Relaxed structures from a DFT study of Ba on Hf's site in HfO2 (P21/c)

They can include metastable forms and reference structures, such as a clean host or a free molecule. Learned potentials proposed many of the starting structures, and made any amorphous part.

A periodic cell (BaHf47O96, charge +1, net moment 1 μB), relaxed in HSE06:
144
Lattice="-4.2489 10.3633 -5.2169 4.2489 10.3633 5.2169 11.0918 -5.1816 -5.2374" pbc="T T T"
O 6.117 6.559 -7.865
O 6.565 3.706 -7.713
O 6.693 9.045 -7.745
O 8.465 0.866 -7.05
O 8.484 11.233 -7.068
O 3.366 6.012 -7.04
Hf 5.138 4.964 -6.79
Hf 5.101 10.127 -6.771
O 8.53 6.026 -6.749
Hf 2.267 7.548 -6.361
Hf 7.283 2.357 -6.311
Hf 7.275 7.537 -6.316
O 9.016 -1.708 -6.053
O 9.027 3.441 -6.043
O 3.917 3.453 -6.017
O 3.939 8.616 -6.047
O 9.021 8.639 -6.028
O -1.331 8.735 -5.927
O 10.859 -3.855 -5.467
O 10.839 1.26 -5.352
O 0.691 6.345 -5.413
O 10.827 11.542 -5.364
O 5.735 1.246 -5.333
O 5.725 6.423 -5.301
O 0.594 11.617 -5.306
O 5.708 11.606 -5.35
O 10.901 6.488 -5.224
O 6.238 3.922 -5.116
O 1.096 9.05 -5.137
O 6.213 9.103 -5.126
O 8.032 1.721 -4.396
O 2.923 6.908 -4.426
Hf -0.423 7.658 -4.416
O 2.91 12.11 -4.436
O 8.011 12.058 -4.446
O 7.991 6.977 -4.335
Hf 4.675 2.793 -4.155
O -2.284 12.59 -4.205
Hf 4.671 13.15 -4.169
Hf 9.707 13.146 -4.155
Hf 9.83 -2.455 -4.144
Hf 9.739 2.8 -4.122
Hf 4.658 7.974 -4.14
Hf 9.729 8.001 -4.109
Hf -0.312 13.232 -4.123
Ba -2.911 10.314 -3.847
Hf 6.899 0.18 -3.701
Hf 11.946 0.205 -3.716
Hf 1.828 5.355 -3.7
Hf 6.867 5.404 -3.709
Hf 11.937 10.543 -3.711
Hf 1.776 10.615 -3.738
Hf 6.85 10.565 -3.71
Hf 6.886 15.752 -3.722
Hf 12.003 5.409 -3.646
O 8.615 4.364 -3.464
O 3.486 14.678 -3.461
O 8.615 -0.901 -3.436
O 3.512 4.308 -3.416
O 3.45 9.493 -3.443
O 8.581 9.514 -3.416
O 8.573 14.658 -3.429
O -0.573 9.212 -3.042
O 0.254 6.561 -2.754
O 10.388 11.631 -2.753
O 5.304 1.311 -2.714
O 10.407 1.326 -2.746
O 5.293 6.516 -2.717
O 10.404 6.526 -2.696
O 0.152 11.725 -2.681
O 5.287 11.684 -2.744
O 5.315 16.871 -2.75
O 5.791 -1.35 -2.515
O 5.807 3.832 -2.518
O 10.873 3.846 -2.5
O 0.675 3.872 -2.519
O 5.762 9.024 -2.515
O 10.898 9.025 -2.515
O 0.698 14.243 -2.504
O 5.793 14.177 -2.53
O 0.721 9.181 -2.395
O 7.607 0.824 -1.802
O 2.516 6.016 -1.795
O 7.582 6.018 -1.778
O 12.73 6.073 -1.819
O 2.49 11.247 -1.846
O 7.598 11.22 -1.812
O 2.54 16.44 -1.796
O 2.474 0.864 -1.696
Hf 4.241 15.272 -1.602
Hf 4.225 -0.215 -1.534
Hf -0.935 4.964 -1.53
Hf 4.265 4.964 -1.527
Hf 9.328 4.981 -1.531
Hf 4.212 10.163 -1.547
Hf 9.323 10.157 -1.536
Hf -0.923 15.303 -1.51
Hf -0.906 10.25 -1.215
Hf 6.466 2.368 -1.132
Hf 11.531 2.374 -1.111
Hf 1.311 2.461 -1.136
Hf 6.442 7.564 -1.101
Hf 11.552 7.569 -1.081
Hf 6.464 12.737 -1.089
Hf 1.345 12.757 -1.068
Hf 1.221 17.905 -1.143
Hf 1.35 7.474 -1.038
O 8.18 3.415 -0.868
O 3.119 3.44 -0.83
O 13.141 3.521 -0.816
O 8.154 8.641 -0.81
O 2.994 8.662 -0.82
O 3.058 13.814 -0.837
O 9.984 6.442 -0.115
O 4.875 6.451 -0.112
O 4.882 11.619 -0.138
O 0.064 19.281 -0.08
O 10.44 3.926 0.097
O 0.235 3.96 0.074
O 5.425 3.959 0.093
O 5.335 9.121 0.084
O 10.467 9.103 0.098
O 0.246 14.261 0.114
O 5.372 14.27 0.096
O 0.238 9.106 0.189
O 2.081 6.869 0.789
O 7.176 6.936 0.805
O 12.314 6.893 0.785
O 2.112 12.068 0.79
O 7.189 12.078 0.824
O 1.973 17.338 0.826
Hf 3.792 8.002 1.062
Hf 8.911 7.985 1.073
Hf 3.804 13.168 1.062
Hf 6.037 5.437 1.519
Hf 6.002 10.578 1.52
O 2.627 4.308 1.747
O 2.606 9.479 1.816
O 7.714 9.482 1.845
O 2.634 14.717 1.763
O 4.473 11.716 2.449
O 4.429 6.518 2.48
O 4.929 9.031 2.663
Hf 3.343 10.149 3.695

A periodic cell (BaHf47O96, charge -1, net moment 1 μB), relaxed in HSE06:
144
Lattice="-4.2489 10.3633 -5.2169 4.2489 10.3633 5.2169 11.0918 -5.1816 -5.2374" pbc="T T T"
Hf 7.814 5.368 -8.919
O 6.663 3.772 -7.728
O 6.378 6.3 -7.725
O 6.725 9.11 -7.59
O 8.477 0.873 -7.053
O 3.441 6.09 -7.073
O 8.643 6.119 -7.049
O 8.506 11.261 -7.04
Hf 5.061 10.193 -6.755
Hf 5.153 4.955 -6.708
Hf 7.324 2.362 -6.325
Hf 2.195 7.556 -6.316
Hf 7.33 7.558 -6.306
O 3.886 3.459 -6.051
O 3.925 8.62 -6.075
O 9.036 3.47 -6.05
O -1.186 8.625 -6.038
O 9.047 8.659 -6.038
O 5.709 1.307 -5.364
O 10.882 6.432 -5.356
O 10.8 1.269 -5.34
O 0.622 6.429 -5.331
O 5.719 6.451 -5.283
O 0.612 11.607 -5.327
O 5.73 11.648 -5.335
O 10.853 11.605 -5.346
O 6.212 3.952 -5.115
O 1.121 9.096 -5.127
O 6.196 9.11 -5.07
O 7.982 1.832 -4.4
O 2.924 6.903 -4.437
O 8.055 6.9 -4.43
O -2.155 12.097 -4.4
O 2.888 12.123 -4.376
O 8.025 12.113 -4.407
Hf 4.642 2.815 -4.154
Hf 9.766 2.799 -4.158
Hf 9.758 8.01 -4.19
Hf -0.436 7.968 -4.139
Hf 4.652 7.987 -4.139
Hf 4.61 13.142 -4.148
Hf 9.792 13.144 -4.144
Hf -0.459 13.172 -4.129
Ba 9.5 -2.614 -4.044
Hf 11.93 0.151 -3.717
Hf 6.85 0.272 -3.695
Hf 1.751 5.384 -3.701
Hf 6.854 5.416 -3.694
Hf 12.002 5.386 -3.726
Hf 1.754 10.564 -3.699
Hf 6.849 10.577 -3.706
Hf 12.008 10.584 -3.737
Hf 6.828 15.565 -3.558
O 8.655 14.747 -3.452
O 8.591 -0.534 -3.409
O 3.483 4.329 -3.435
O 8.585 4.328 -3.438
O -1.583 9.479 -3.417
O 3.485 9.509 -3.438
O 8.551 9.489 -3.433
O 3.495 14.702 -3.431
O 10.425 6.517 -2.805
O 10.406 11.669 -2.751
O 5.26 1.366 -2.723
O 10.43 1.375 -2.718
O 0.197 6.508 -2.718
O 5.295 6.53 -2.708
O 0.225 11.699 -2.73
O 5.277 11.684 -2.726
O 5.291 16.837 -2.703
O 10.842 9.063 -2.601
O 5.797 -1.343 -2.526
O 0.683 3.826 -2.547
O 5.783 3.863 -2.511
O 10.901 3.857 -2.515
O 0.709 9.008 -2.509
O 5.776 9.029 -2.484
O 0.681 14.21 -2.51
O 5.748 14.155 -2.479
O 2.509 0.857 -1.816
O 2.495 6.034 -1.813
O 12.721 6.023 -1.804
O 7.605 6.057 -1.813
O 2.484 11.19 -1.782
O 7.59 11.232 -1.813
O 2.474 16.38 -1.777
O 7.529 0.884 -1.719
Hf 9.301 4.919 -1.577
Hf 4.215 -0.212 -1.538
Hf -0.886 4.931 -1.533
Hf 4.213 4.969 -1.528
Hf -0.851 10.145 -1.518
Hf 4.207 10.13 -1.522
Hf 9.314 10.177 -1.548
Hf -0.889 15.34 -1.545
Hf 4.182 15.329 -1.508
Hf 11.504 7.604 -1.298
Hf 1.318 2.38 -1.073
Hf 6.387 2.393 -1.085
Hf 11.573 2.371 -1.109
Hf 1.313 7.526 -1.076
Hf 6.44 7.573 -1.073
O 13.18 8.636 -1.122
Hf 1.328 12.736 -1.097
Hf 6.424 12.708 -1.066
Hf 1.327 17.93 -1.079
O 3.088 3.429 -0.828
O 8.139 3.447 -0.82
O 13.285 3.453 -0.815
O 3.046 8.602 -0.823
O 8.13 8.68 -0.801
O 3.07 13.767 -0.846
O 9.759 6.541 -0.286
O -0.06 1.075 -0.174
O 4.874 6.433 -0.11
O 4.868 11.6 -0.112
O 0.329 3.984 -0.001
O 10.452 9.178 0.045
O 5.359 3.943 0.113
O 10.434 3.958 0.1
O 0.258 9.098 0.116
O 5.337 9.098 0.118
O 0.268 14.289 0.086
O 5.357 14.288 0.093
O 0.266 19.385 0.139
O 11.562 6.85 0.629
O 2.05 6.873 0.799
O 7.18 6.931 0.825
O 2.059 12.108 0.828
O 7.172 12.086 0.804
O 2.074 17.289 0.804
Hf 3.765 7.959 1.073
Hf 8.935 8.009 1.073
Hf 3.791 13.166 1.081
Hf 6.014 5.406 1.517
Hf 6.002 10.57 1.531
O 2.672 14.751 1.697
O 2.615 4.319 1.796
O 2.622 9.487 1.779
O 7.736 9.499 1.791
O 4.447 6.519 2.494
O 4.437 11.693 2.476
O 4.928 9.021 2.72
Hf 3.374 10.122 3.684

A periodic cell (BaHf47O96), relaxed in HSE06:
144
Lattice="-4.2489 10.3633 -5.2169 4.2489 10.3633 5.2169 11.0918 -5.1816 -5.2374" pbc="T T T"
O 6.118 6.561 -7.851
O 6.526 3.684 -7.694
O 6.702 9.045 -7.739
O 8.473 0.865 -7.046
O 3.362 6.013 -7.034
O 8.468 11.242 -7.036
Hf 5.135 4.968 -6.785
Hf 5.104 10.136 -6.777
O 8.533 6.04 -6.725
Hf 2.268 7.553 -6.355
Hf 7.289 2.352 -6.309
Hf 7.274 7.544 -6.306
O 9.027 3.45 -6.054
O 9.017 -1.705 -6.05
O 3.918 3.454 -6.022
O 3.942 8.62 -6.049
O 9.024 8.642 -6.024
O -1.323 8.738 -5.932
O 10.817 -3.869 -5.46
O 10.848 1.266 -5.356
O 0.694 6.341 -5.409
O 10.835 11.551 -5.358
O 5.739 1.249 -5.335
O 5.723 6.427 -5.294
O 0.62 11.611 -5.324
O 5.706 11.611 -5.347
O 10.904 6.499 -5.222
O 6.24 3.927 -5.112
O 1.1 9.047 -5.135
O 6.211 9.11 -5.123
O 8.039 1.725 -4.397
O 2.919 6.917 -4.421
Hf -0.414 7.66 -4.416
O 2.924 12.111 -4.435
O 8 12.073 -4.43
O -2.181 12.4 -4.417
O 7.988 6.991 -4.322
Hf 4.678 2.801 -4.156
Hf 9.702 13.147 -4.156
Hf 4.67 13.157 -4.168
Hf 9.844 -2.46 -4.143
Hf 9.749 2.802 -4.129
Hf 4.652 7.984 -4.137
Hf 9.732 8.01 -4.108
Hf -0.445 13.23 -4.146
Ba -2.899 10.253 -3.814
Hf 6.904 0.184 -3.698
Hf 11.982 0.2 -3.705
Hf 1.828 5.349 -3.688
Hf 6.87 5.409 -3.708
Hf 11.946 10.547 -3.708
Hf 1.763 10.638 -3.739
Hf 6.849 10.57 -3.708
Hf 6.886 15.759 -3.72
Hf 12.006 5.42 -3.647
O 8.617 4.366 -3.468
O 3.483 14.677 -3.455
O 8.619 -0.897 -3.434
O 3.532 4.334 -3.436
O 3.45 9.507 -3.444
O 8.583 9.524 -3.416
O 8.573 14.672 -3.434
O -0.541 9.2 -3.028
O 0.258 6.565 -2.754
O 10.391 11.622 -2.754
O 5.311 1.319 -2.722
O 10.408 1.331 -2.747
O 5.302 6.532 -2.716
O 10.4 6.53 -2.697
O 0.15 11.722 -2.673
O 5.292 11.692 -2.742
O 5.314 16.876 -2.747
O 5.797 -1.346 -2.514
O 5.815 3.839 -2.52
O 10.871 3.849 -2.503
O 0.683 3.875 -2.506
O 5.763 9.033 -2.514
O 10.899 9.026 -2.509
O 0.703 14.246 -2.483
O 5.793 14.185 -2.528
O 0.754 9.181 -2.39
O 7.609 0.832 -1.801
O 2.499 0.858 -1.773
O 2.526 6.033 -1.794
O 7.58 6.017 -1.776
O 12.719 6.072 -1.814
O 7.597 11.218 -1.806
O 2.497 11.266 -1.848
O 2.54 16.438 -1.787
Hf 4.235 15.273 -1.597
Hf 4.232 -0.211 -1.541
Hf -0.915 4.955 -1.52
Hf 4.282 4.977 -1.527
Hf 9.327 4.983 -1.533
Hf 4.21 10.172 -1.549
Hf 9.326 10.159 -1.533
Hf -0.921 15.312 -1.516
Hf -0.897 10.269 -1.222
Hf 1.35 2.416 -1.08
Hf 6.451 2.377 -1.119
Hf 11.525 2.381 -1.109
Hf 6.441 7.567 -1.095
Hf 11.555 7.574 -1.076
Hf 6.464 12.741 -1.089
Hf 1.342 12.773 -1.075
Hf 1.225 17.912 -1.145
Hf 1.356 7.482 -1.038
O 8.179 3.423 -0.863
O 3.127 3.478 -0.882
O 13.13 3.527 -0.812
O 8.159 8.634 -0.818
O 2.999 8.675 -0.82
O 3.066 13.816 -0.827
O 9.984 6.443 -0.116
O 4.87 6.459 -0.108
O 4.884 11.623 -0.137
O 0.054 19.275 -0.091
O 10.437 3.935 0.099
O 0.238 3.961 0.094
O 5.411 3.957 0.091
O 5.34 9.121 0.079
O 10.464 9.107 0.1
O 0.25 14.266 0.128
O 5.379 14.268 0.102
O 0.234 9.122 0.186
O 2.072 6.909 0.799
O 7.174 6.922 0.805
O 12.306 6.907 0.795
O 2.113 12.077 0.799
O 7.197 12.085 0.811
O 1.977 17.351 0.833
Hf 3.796 8.013 1.066
Hf 8.906 7.979 1.072
Hf 3.813 13.168 1.081
Hf 6.013 5.414 1.521
Hf 6.009 10.586 1.516
O 2.676 4.419 1.778
O 2.606 9.488 1.815
O 7.724 9.475 1.828
O 2.64 14.72 1.768
O 4.441 6.541 2.486
O 4.467 11.703 2.453
O 4.935 9.04 2.661
Hf 3.343 10.156 3.699

A periodic cell (BaHf47O96, charge -1, net moment 1 μB), relaxed in HSE06:
144
Lattice="-4.2489 10.3633 -5.2169 4.2489 10.3633 5.2169 11.0918 -5.1816 -5.2374" pbc="T T T"
O 6.086 6.57 -7.843
O 6.48 3.66 -7.672
O 6.704 9.039 -7.743
O 8.471 0.859 -7.047
O 3.339 6.002 -7.024
O 8.468 11.241 -7.034
Hf 5.107 4.962 -6.769
Hf 5.104 10.121 -6.773
O 8.574 6.043 -6.744
Hf 7.289 2.344 -6.308
Hf 2.237 7.549 -6.34
Hf 7.298 7.519 -6.31
O 9.033 3.429 -6.058
O 3.938 8.607 -6.052
O 9.002 -1.698 -6.041
O 3.911 3.448 -6.019
O 9.026 8.646 -6.027
O -1.275 8.677 -5.992
O 10.78 -3.847 -5.489
O 10.853 1.264 -5.35
O 0.668 6.38 -5.376
O 10.842 11.541 -5.351
O 5.735 1.243 -5.335
O 5.729 6.415 -5.294
O 10.912 6.469 -5.264
O 0.612 11.604 -5.322
O 5.704 11.599 -5.346
O 6.235 3.918 -5.103
O 1.122 9.061 -5.14
O 6.216 9.099 -5.127
O 8.037 1.714 -4.399
O 2.922 6.919 -4.415
O 2.912 12.091 -4.423
O 7.999 12.062 -4.433
O 7.993 6.977 -4.328
Hf -0.412 7.787 -4.291
Hf 4.648 13.144 -4.156
Hf 9.693 13.132 -4.163
Hf 9.824 -2.443 -4.147
Hf 4.671 2.802 -4.146
Hf 9.749 2.797 -4.137
Hf 4.653 7.985 -4.141
Hf 9.746 7.991 -4.127
Hf -0.436 13.221 -4.148
Ba -3.084 10.336 -3.802
Hf 6.894 0.184 -3.695
Hf 11.989 0.206 -3.708
Hf 1.808 5.366 -3.694
Hf 6.869 5.4 -3.705
Hf 11.994 5.417 -3.673
Hf 1.726 10.591 -3.701
Hf 6.852 10.555 -3.709
Hf 11.961 10.55 -3.717
Hf 6.875 15.75 -3.718
O 8.602 4.342 -3.454
O 8.611 -0.897 -3.432
O 3.527 4.345 -3.449
O 3.481 9.516 -3.447
O 8.589 9.508 -3.423
O 3.488 14.677 -3.447
O 8.567 14.673 -3.44
O -0.9 9.431 -3.254
O 10.395 11.607 -2.76
O 5.31 1.317 -2.72
O 10.405 1.325 -2.746
O 0.231 6.544 -2.731
O 5.305 6.53 -2.716
O 10.393 6.515 -2.713
O 5.308 11.689 -2.741
O 0.209 11.764 -2.673
O 5.305 16.876 -2.743
O 5.795 -1.35 -2.515
O 5.807 3.834 -2.513
O 10.867 3.842 -2.507
O 0.684 3.872 -2.507
O 5.783 9.025 -2.515
O 10.902 9.01 -2.516
O 5.788 14.185 -2.518
O 0.704 14.258 -2.481
O 0.903 9.129 -2.338
O 2.49 0.844 -1.768
O 7.61 0.827 -1.802
O 2.523 6.036 -1.801
O 7.581 6.01 -1.774
O 12.708 6.066 -1.827
O 7.606 11.214 -1.806
O 2.529 11.268 -1.826
O 2.528 16.409 -1.797
Hf 4.238 15.297 -1.569
Hf 4.224 -0.221 -1.531
Hf -0.909 4.958 -1.517
Hf 4.275 4.979 -1.533
Hf 9.322 4.967 -1.532
Hf 9.333 10.148 -1.542
Hf 4.217 10.163 -1.55
Hf -0.912 15.315 -1.519
Hf -0.843 10.192 -1.329
Hf 1.353 2.417 -1.087
Hf 6.444 2.359 -1.102
Hf 11.513 2.373 -1.111
Hf 6.443 7.563 -1.093
Hf 11.553 7.565 -1.082
Hf 6.459 12.736 -1.091
Hf 1.347 12.766 -1.08
Hf 1.261 17.906 -1.136
Hf 1.36 7.507 -1.049
O 8.169 3.415 -0.851
O 3.133 3.471 -0.901
O 13.109 3.529 -0.813
O 3.056 8.646 -0.809
O 8.167 8.621 -0.825
O 3.073 13.821 -0.819
O 9.982 6.435 -0.121
O 4.877 6.451 -0.106
O 4.89 11.62 -0.137
O 0.036 19.249 -0.119
O 5.408 3.949 0.093
O 10.427 3.923 0.103
O 0.233 3.963 0.092
O 5.368 9.118 0.083
O 10.466 9.104 0.098
O 0.257 14.258 0.125
O 5.38 14.276 0.105
O 0.236 9.106 0.18
O 2.071 2.054 0.786
O 2.075 6.919 0.813
O 7.176 6.923 0.81
O 12.295 6.904 0.797
O 2.111 12.077 0.805
O 7.191 12.092 0.817
O 2.009 17.331 0.822
Hf 3.807 8.005 1.071
Hf 8.905 7.981 1.072
Hf 3.811 13.167 1.08
Hf 6.016 5.404 1.525
Hf 6.01 10.58 1.514
O 2.682 4.421 1.773
O 2.606 9.489 1.805
O 7.739 9.493 1.806
O 2.636 14.7 1.782
O 4.466 11.699 2.446
O 4.447 6.541 2.493
O 4.943 9.041 2.657
Hf 3.332 10.146 3.68

A periodic cell (BaHf47O96, charge -2), relaxed in HSE06:
144
Lattice="-4.2489 10.3633 -5.2169 4.2489 10.3633 5.2169 11.0918 -5.1816 -5.2374" pbc="T T T"
Hf 7.815 5.357 -8.917
O 6.657 3.77 -7.738
O 6.385 6.289 -7.711
O 6.769 9.15 -7.553
O 8.48 0.884 -7.054
O 3.387 6.053 -7.055
O 8.521 11.277 -7.05
O 8.651 6.122 -7.046
Hf 5.064 10.191 -6.751
Hf 5.108 4.959 -6.74
Hf 7.312 2.365 -6.324
Hf 2.2 7.55 -6.333
Hf 7.338 7.554 -6.288
O 3.895 3.434 -6.058
O 9.029 3.474 -6.054
O 3.93 8.615 -6.079
O -1.193 8.628 -6.039
O 9.057 8.654 -6.021
O 5.712 1.286 -5.361
O 10.795 1.284 -5.343
O 0.621 6.429 -5.341
O 10.878 6.432 -5.336
O 5.709 6.451 -5.287
O 0.611 11.605 -5.326
O 5.727 11.638 -5.337
O 10.857 11.593 -5.341
O 6.198 3.947 -5.129
O 1.117 9.099 -5.129
O 6.195 9.102 -5.063
O 7.975 1.832 -4.397
O 2.912 6.914 -4.433
O 8.051 6.904 -4.417
O -2.161 12.108 -4.397
O 2.89 12.128 -4.37
O 8.03 12.091 -4.423
Hf 4.64 2.807 -4.162
Hf 9.753 2.814 -4.153
Hf 9.773 8.004 -4.157
Ba 9.684 -2.533 -4.068
Hf -0.436 7.966 -4.148
Hf 4.646 7.984 -4.142
Hf -0.46 13.171 -4.127
Hf 4.628 13.159 -4.148
Hf 9.77 13.158 -4.139
Hf 11.951 0.184 -3.716
Hf 6.849 0.253 -3.69
Hf 1.751 5.385 -3.714
Hf 6.842 5.407 -3.706
Hf 11.993 5.391 -3.704
Hf 1.754 10.571 -3.705
Hf 6.852 10.575 -3.71
Hf 12 10.577 -3.723
Hf 6.81 15.705 -3.703
O 8.578 4.345 -3.455
O 8.622 14.734 -3.463
O 8.593 -0.533 -3.4
O 3.48 4.328 -3.448
O -1.581 9.48 -3.416
O 3.483 9.515 -3.445
O 8.557 9.486 -3.435
O 3.487 14.708 -3.442
O 10.419 6.519 -2.758
O 5.262 1.36 -2.726
O 10.431 1.387 -2.719
O 0.199 6.511 -2.727
O 5.265 6.528 -2.718
O 0.222 11.7 -2.725
O 5.279 11.685 -2.736
O 10.398 11.669 -2.746
O 5.278 16.859 -2.712
O 0.687 3.819 -2.57
O 10.849 9.047 -2.566
O 5.795 -1.346 -2.53
O 5.774 3.856 -2.518
O 10.894 3.867 -2.519
O 0.706 9.009 -2.51
O 5.767 9.025 -2.488
O 0.678 14.209 -2.499
O 5.753 14.175 -2.51
O 2.524 0.858 -1.832
O 2.486 6.026 -1.815
O 7.544 6.031 -1.823
O 12.728 6.012 -1.8
O 2.479 11.19 -1.782
O 7.587 11.224 -1.818
O 2.479 16.379 -1.782
O 7.524 0.878 -1.712
Hf 4.224 -0.224 -1.552
Hf 9.286 4.958 -1.551
Hf -0.885 4.934 -1.547
Hf 4.211 4.969 -1.536
Hf -0.849 10.145 -1.512
Hf 4.205 10.136 -1.528
Hf 9.317 10.159 -1.549
Hf -0.894 15.338 -1.534
Hf 4.206 15.323 -1.53
Hf 11.507 7.56 -1.175
Hf 1.343 2.377 -1.101
Hf 6.393 2.395 -1.081
Hf 11.56 2.382 -1.112
Hf 1.309 7.529 -1.081
Hf 6.422 7.563 -1.086
O 13.187 8.648 -1.127
Hf 1.328 12.736 -1.088
Hf 6.423 12.726 -1.101
Hf 1.325 17.919 -1.076
O 3.072 13.768 -0.856
O 3.107 3.414 -0.84
O 8.135 3.448 -0.818
O 13.287 3.448 -0.823
O 3.045 8.604 -0.831
O 8.122 8.655 -0.828
O -0.016 1.057 -0.206
O 9.712 6.415 -0.204
O 4.851 6.431 -0.115
O 4.87 11.608 -0.132
O 0.402 4.034 -0.042
O 5.357 3.944 0.115
O 10.455 3.915 0.085
O 0.257 9.104 0.116
O 5.328 9.104 0.11
O 10.433 9.151 0.055
O 0.272 14.279 0.105
O 5.362 14.29 0.076
O 0.262 19.376 0.141
O 11.826 6.924 0.71
O 2.054 6.887 0.794
O 7.13 6.947 0.826
O 2.065 12.103 0.826
O 7.166 12.091 0.792
O 2.073 17.285 0.805
Hf 8.923 7.962 1.038
Hf 3.773 7.966 1.072
Hf 3.795 13.165 1.068
Hf 6.005 5.405 1.52
Hf 6.014 10.569 1.514
O 2.678 14.756 1.687
O 2.625 4.327 1.793
O 2.621 9.487 1.773
O 7.737 9.491 1.778
O 4.442 6.52 2.496
O 4.447 11.689 2.457
O 4.931 9.016 2.715
Hf 3.378 10.115 3.679
